Relaxed surfaces of CuVO3 (R-3)

Miller indices refer to the conventional cell with roughly a = 5.0 Å, c = 14.3 Å. A slab's termination, or an adsorbate's site, needn't be the most stable one. Unless it was free, the lattice is the bulk crystal's, which may come from another functional.

A (0001) slab (6 Cu, 18 O and 6 V atoms), relaxed in r2SCAN:
30
Lattice="4.9287 0 0 -2.4643 4.2684 0 0 0 27.9116" pbc="T T F"
Cu 0 0 7.78
O 3.097 0.025 8.203
O 0.938 1.574 8.203
O 3.358 2.669 8.203
V 0 2.846 8.959
V 2.464 1.423 9.549
O -0.876 1.572 10.339
O 1.541 2.724 10.339
O -0.665 4.241 10.339
Cu 0 0 11.266
Cu 0 2.846 11.961
O 3.395 0.123 12.883
O 0.873 1.267 12.883
O 3.125 2.879 12.883
V 2.464 1.423 13.647
V 0 0 14.265
O 1.591 0.156 15.029
O 3.998 1.3 15.029
O 1.804 2.812 15.029
Cu 0 2.846 15.951
Cu 2.464 1.423 16.645
O 0.665 1.45 17.573
O -1.541 2.967 17.573
O 0.876 4.119 17.573
V 0 0 18.363
V 0 2.846 18.953
O -0.633 1.397 19.709
O 1.571 3.022 19.709
O -0.938 4.118 19.709
Cu 2.464 1.423 20.132

A (20-25) slab (14 Cu, 42 O and 14 V atoms), relaxed in r2SCAN:
70
Lattice="4.9287 0 0 -2.4643 11.7666 0 0 0 26.9935" pbc="T T F"
O -1.216 8.371 7.325
O -0.845 11.141 7.367
O 4.04 0.707 7.958
V -1.806 9.763 8.002
Cu 0.483 7.917 8.123
O 1.355 9.786 8.105
V 0.41 11.507 8.591
Cu 0.149 1.992 8.822
O 0.766 3.808 8.98
O 1.448 6.48 8.982
O 1.926 1.093 9.458
O -1.267 9.836 9.618
Cu 2.538 3.095 9.702
V 0.188 5.239 9.725
O -0.831 7.095 9.884
O 3.405 4.779 10.081
V 2.56 6.557 10.431
O 0.893 11.09 10.449
O 4.084 1.976 10.649
Cu 0.1 8.767 10.619
O 1.001 5.321 11.242
O 1.829 8.053 11.165
V 2.48 0.678 11.286
Cu 2.495 10.182 11.257
O 1.644 2.492 11.683
O 0.977 0.076 11.89
V -0.003 2.011 12.169
Cu 2.44 4.168 12.426
O 3.146 6.282 12.37
O -0.925 8.983 12.408
O 3.489 0.774 12.792
O -0.656 3.496 12.878
Cu 0.01 5.592 13.043
V 2.466 7.785 13.085
O 1.58 9.657 13.293
O 0.885 7.271 13.701
V -0.002 9.143 13.909
Cu 2.455 11.335 13.951
O 0.656 1.665 14.116
O 1.44 4.387 14.201
Cu 2.489 0.993 14.568
O -1.54 7.945 14.585
O -0.682 10.646 14.623
V 0.003 3.15 14.825
O -0.977 5.085 15.104
O 3.285 2.669 15.311
V 2.449 4.483 15.708
Cu -0.031 6.746 15.736
O 0.635 8.874 15.828
O 1.463 11.607 15.751
O 0.845 3.186 16.345
Cu 2.364 8.161 16.374
O 1.571 5.838 16.545
V -0.096 10.371 16.562
O 1.523 0.382 16.912
O -1.633 9.833 17.109
Cu 2.391 2.066 17.291
V 2.276 11.689 17.268
O -1.198 7.092 17.375
O 3.003 4.068 17.535
O 4.162 1.353 18.013
O 1.016 10.448 18.011
Cu -0.149 3.17 18.172
V 2.054 5.421 18.403
O 1.11 7.142 18.889
Cu 1.981 9.011 18.871
O 0.889 4.455 19.036
V -0.658 7.165 18.991
O 3.31 5.787 19.626
O -1.248 8.557 19.669

A (10-17) slab (12 Cu, 36 O and 12 V atoms), relaxed in r2SCAN with the first 24 atoms held:
60
Lattice="4.9287 0 0 -2.4643 11.007 0 0 0 26.0882" pbc="T T F"
O 0.873 0.972 11.052
Cu 0 8.571 11.244
Cu 2.464 10.16 11.21
O -0.873 6.752 11.401
O 3.395 2.007 11.539
V 0 5.019 12.111
O 1.805 8.211 12.088
O 0.66 3.375 12.183
V 2.464 6.568 12.16
O -0.931 9.58 12.732
O 3.338 4.835 12.87
Cu 2.464 3.015 13.027
Cu 0 1.427 13.061
O 1.591 10.614 13.218
O 0.931 5.869 13.356
O 1.805 1.066 13.905
V 2.464 8.881 13.928
O 3.124 7.238 14
V 0 10.43 13.977
O 3.998 2.435 14.549
O 0.873 8.697 14.687
Cu 0 6.877 14.844
Cu 2.464 5.289 14.878
O 1.591 3.469 15.036
O -1.023 8.824 7.373
O 1.552 9.839 7.656
Cu -0.045 0.466 8.109
O 1.819 0.341 8.468
V 2.59 8.166 8.545
V 0.02 9.709 8.45
O 3.07 6.518 8.624
O 4.037 1.835 9.118
O 0.883 8.013 9.156
Cu 2.445 4.735 9.453
Cu -0.035 6.284 9.474
O 1.62 2.949 9.597
O -1.524 9.021 9.814
O -0.617 4.367 10.232
V 2.493 1.145 10.267
V 0.051 2.714 10.321
O 0.681 10.489 10.348
O 1.511 5.735 10.913
O -1.511 9.714 15.175
O -0.681 4.96 15.741
V 2.414 1.728 15.767
V -0.029 3.296 15.822
O 3.081 0.075 15.856
O 1.524 6.428 16.274
O 0.844 1.492 16.491
Cu 0.035 9.165 16.615
Cu 2.483 10.713 16.636
O -0.883 7.436 16.932
O 3.356 2.607 16.97
V 2.338 7.283 17.543
O 1.859 8.93 17.464
O 0.646 4.1 17.62
V -0.02 5.74 17.638
Cu 2.509 3.976 17.979
O 3.376 5.61 18.432
O 1.023 6.625 18.715

A (10-11) slab (6 Cu, 18 O and 6 V atoms), relaxed in r2SCAN:
30
Lattice="4.9287 0 0 -2.4643 4.8975 0 0 0 26.2533" pbc="T T F"
O 3.453 2.756 7.303
Cu 0.146 1.854 7.821
O 1.439 0.454 8.166
V 2.8 3.847 8.355
O 1.068 3.493 8.507
O 4.057 0.865 9.355
V 2.586 0.062 9.581
O -1.41 3.499 9.889
Cu 0.048 2.041 10.628
O 1.834 1.155 10.824
O 0.715 3.958 11.247
Cu 2.502 3.045 11.626
O 3.997 1.528 12.33
V 2.467 0.169 12.483
O -1.575 4.352 12.841
O 1.575 1.786 13.412
V -0.003 1.071 13.77
O 0.932 4.61 13.923
Cu 2.426 3.092 14.628
O -0.715 2.18 15.006
O 0.631 0.085 15.43
Cu -0.048 4.097 15.626
O 1.41 2.638 16.364
V -0.122 1.178 16.672
O 3.336 0.375 16.898
O -1.068 2.645 17.747
V 2.128 2.291 17.898
O 1.025 0.786 18.087
Cu -0.146 4.284 18.432
O 1.476 3.381 18.951
